Relaxed surfaces of RuBi15Sb16La32 (Pm-3m)

Miller indices refer to the conventional cell with roughly a = 13.1 Å. A slab's termination, or an adsorbate's site, needn't be the most stable one. Unless it was free, the lattice is the bulk crystal's, which may come from another functional.

A (100) slab (15 Bi, 32 La, 1 Ru and 16 Sb atoms), relaxed in RPBE with the first 32 atoms held:
64
Lattice="13.297 0 0 0 13.297 0 0 0 25.9023" pbc="T T F"
Bi 3.336 0 6.738
Bi 9.961 0 6.738
Bi 0 3.336 6.738
Bi 0 9.961 6.738
La 0 0 6.936
Sb 6.648 3.333 6.85
Sb 3.333 6.648 6.85
Sb 9.964 6.648 6.85
Sb 6.648 9.964 6.85
La 6.648 0 6.987
La 3.362 3.362 6.976
La 9.935 3.362 6.976
La 0 6.648 6.987
La 6.648 6.648 6.994
La 3.362 9.935 6.976
La 9.935 9.935 6.976
Bi 0 0 10.184
La 3.323 0 10.184
Sb 6.648 0 10.184
La 9.974 0 10.184
La 0 3.323 10.184
Sb 3.328 3.328 10.184
La 6.648 3.325 10.184
Sb 9.969 3.328 10.184
Sb 0 6.648 10.184
La 3.325 6.648 10.184
Sb 6.648 6.648 10.184
La 9.972 6.648 10.184
La 0 9.974 10.184
Sb 3.328 9.969 10.184
La 6.648 9.972 10.184
Sb 9.969 9.969 10.184
Bi 3.347 0 13.481
La 6.648 0 13.541
Bi 9.95 0 13.481
Bi 0 3.347 13.481
Sb 6.648 3.329 13.493
La 3.355 3.355 13.491
La 9.942 3.355 13.491
La 0 6.648 13.541
Sb 3.329 6.648 13.493
La 6.648 6.648 13.516
Sb 9.968 6.648 13.493
La 3.355 9.942 13.491
La 9.942 9.942 13.491
Bi 0 9.95 13.481
Sb 6.648 9.968 13.493
La 0 0 13.989
Ru 0 0 16.513
La 3.064 0 16.701
La 10.233 0 16.701
La 0 3.064 16.701
La 6.648 3.319 16.72
La 3.319 6.648 16.72
La 9.978 6.648 16.72
La 6.648 9.978 16.72
La 0 10.233 16.701
Sb 6.648 6.648 16.841
Bi 6.648 0 16.937
Bi 3.323 3.323 16.937
Bi 9.974 3.323 16.937
Bi 0 6.648 16.937
Bi 3.323 9.974 16.937
Bi 9.974 9.974 16.937
